Relaxed crystal structures

Mn2FeNbO6 (R3), relaxed in r2SCAN:
{"group": "R3", "cell": {"a": 5.221, "c": 14.051}, "sites": [["Mn", "3a", 0, 0, 0.285], ["Mn", "3a", 0, 0, 0.7791], ["Fe", "3a", 0, 0, 0.003], ["Nb", "3a", 0, 0, 0.4976], ["O", "9b", 0.0458, 0.3538, 0.0614], ["O", "9b", 0.6571, 0.9584, 0.5596]]}

Mn2FeNbO6 (R3), relaxed in r2SCAN:
{"group": "R3", "cell": {"a": 5.195, "c": 14.215}, "sites": [["Mn", "3a", 0, 0, 0.36], ["Mn", "3a", 0, 0, 0.6439], ["Fe", "3a", 0, 0, 0.142], ["Nb", "3a", 0, 0, 0.8535], ["O", "9b", 0.3196, 0.0212, 0.2466], ["O", "9b", 0.6938, 0.9869, 0.7533]]}

Mn2CrNbO6 (R3), relaxed in r2SCAN:
{"group": "R3", "cell": {"a": 5.166, "c": 14.352}, "sites": [["Mn", "3a", 0, 0, 0.362], ["Mn", "3a", 0, 0, 0.6399], ["Cr", "3a", 0, 0, 0.1525], ["Nb", "3a", 0, 0, 0.8459], ["O", "9b", 0.315, 0.0193, 0.2412], ["O", "9b", 0.6849, 0.9761, 0.752]]}

Mn2NbVO6 (R3), relaxed in r2SCAN:
{"group": "R3", "cell": {"a": 5.192, "c": 14.336}, "sites": [["Mn", "3a", 0, 0, 0.361], ["Mn", "3a", 0, 0, 0.6409], ["V", "3a", 0, 0, 0.1488], ["Nb", "3a", 0, 0, 0.8482], ["O", "9b", 0.3175, 0.0193, 0.243], ["O", "9b", 0.6895, 0.9827, 0.7531]]}

NiFe2NbO6 (R3), relaxed in r2SCAN:
{"group": "R3", "cell": {"a": 5.098, "c": 13.987}, "sites": [["Fe", "3a", 0, 0, 0.354], ["Fe", "3a", 0, 0, 0.6467], ["Ni", "3a", 0, 0, 0.1482], ["Nb", "3a", 0, 0, 0.8465], ["O", "9b", 0.3199, 0.0135, 0.2459], ["O", "9b", 0.6952, 1.0067, 0.7482]]}

NiMn2NbO6 (P1), relaxed in r2SCAN:
{"group": "P1", "cell": {"a": 5.412, "b": 5.744, "c": 5.614, "alpha": 52.92, "beta": 55.66, "gamma": 55.87}, "sites": [["Mn", "1a", 0.339, 0.374, 0.348], ["Mn", "1a", 0.6563, 0.636, 0.6341], ["Ni", "1a", 0.1538, 0.1425, 0.1296], ["Nb", "1a", 0.842, 0.8528, 0.8336], ["O", "1a", 0.5854, 0.8793, 0.235], ["O", "1a", 0.2558, 0.5538, 0.9008], ["O", "1a", 0.9549, 0.215, 0.5414], ["O", "1a", 0.4452, 0.0469, 0.747], ["O", "1a", 0.7567, 0.4426, 0.0098], ["O", "1a", 0.0186, 0.7614, 0.4352]]}

Mn3NbO6 (P1), relaxed in r2SCAN:
{"group": "P1", "cell": {"a": 5.764, "b": 5.538, "c": 5.67, "alpha": 55.15, "beta": 52.93, "gamma": 56.24}, "sites": [["Mn", "1a", 0.36, 0.36, 0.36], ["Mn", "1a", 0.6464, 0.6516, 0.6199], ["Mn", "1a", 0.1498, 0.1629, 0.1273], ["Nb", "1a", 0.8505, 0.848, 0.8396], ["O", "1a", 0.5886, 0.9602, 0.2021], ["O", "1a", 0.2235, 0.5695, 0.9029], ["O", "1a", 0.9582, 0.2341, 0.5243], ["O", "1a", 0.4457, 0.0533, 0.7598], ["O", "1a", 0.7526, 0.4703, 0.0181], ["O", "1a", 0.0497, 0.7894, 0.4057]]}

CoMn2NbO6 (R3), relaxed in r2SCAN:
{"group": "R3", "cell": {"a": 5.156, "c": 14.124}, "sites": [["Mn", "3a", 0, 0, 0.359], ["Mn", "3a", 0, 0, 0.6487], ["Co", "3a", 0, 0, 0.1433], ["Nb", "3a", 0, 0, 0.8555], ["O", "9b", 0.3201, 0.0139, 0.2482], ["O", "9b", 0.6973, 0.9915, 0.7523]]}

Fe2NbVO6 (R3), relaxed in r2SCAN:
{"group": "R3", "cell": {"a": 5.132, "c": 13.905}, "sites": [["Fe", "3a", 0, 0, 0], ["Fe", "3a", 0, 0, 0.2976], ["Nb", "3a", 0, 0, 0.4936], ["V", "3a", 0, 0, 0.803], ["O", "9b", 0.0187, 0.6671, 0.0661], ["O", "9b", 0.0244, 0.3458, 0.5624]]}

MnFe2NbO6 (P1), relaxed in r2SCAN:
{"group": "P1", "cell": {"a": 5.546, "b": 5.632, "c": 5.534, "alpha": 54.99, "beta": 55.92, "gamma": 55.12}, "sites": [["Mn", "1a", 0.359, 0.359, 0.359], ["Fe", "1a", 0.6611, 0.6403, 0.6452], ["Fe", "1a", 0.1503, 0.1379, 0.141], ["Nb", "1a", 0.8618, 0.8492, 0.8511], ["O", "1a", 0.5809, 0.9258, 0.2378], ["O", "1a", 0.2386, 0.5534, 0.9494], ["O", "1a", 0.9523, 0.2191, 0.5667], ["O", "1a", 0.4499, 0.0458, 0.7657], ["O", "1a", 0.7714, 0.4412, 0.0382], ["O", "1a", 0.0604, 0.7624, 0.4423]]}

Ni3Fe3Nb2O12 (P1), relaxed in r2SCAN:
{"group": "P1", "cell": {"a": 11.13, "b": 5.516, "c": 5.479, "alpha": 55.06, "beta": 54.82, "gamma": 54.46}, "sites": [["Fe", "1a", 0.176, 0.355, 0.355], ["Fe", "1a", 0.6769, 0.3504, 0.3686], ["Fe", "1a", 0.3136, 0.6348, 0.6808], ["Ni", "1a", 0.8207, 0.6415, 0.6672], ["Ni", "1a", 0.0676, 0.1393, 0.1613], ["Ni", "1a", 0.5717, 0.1372, 0.1693], ["Nb", "1a", 0.4235, 0.838, 0.8684], ["Nb", "1a", 0.9188, 0.8504, 0.8641], ["O", "1a", 0.2766, 0.9378, 0.2524], ["O", "1a", 0.7774, 0.9345, 0.2535], ["O", "1a", 0.1099, 0.5531, 0.958], ["O", "1a", 0.6129, 0.5593, 0.9605], ["O", "1a", 0.4631, 0.231, 0.589], ["O", "1a", 0.9613, 0.2262, 0.5864], ["O", "1a", 0.2215, 0.0403, 0.7577], ["O", "1a", 0.7194, 0.0512, 0.7555], ["O", "1a", 0.3707, 0.44, 0.0782], ["O", "1a", 0.8645, 0.4397, 0.0751], ["O", "1a", 0.024, 0.7303, 0.4632], ["O", "1a", 0.5268, 0.7347, 0.462]]}
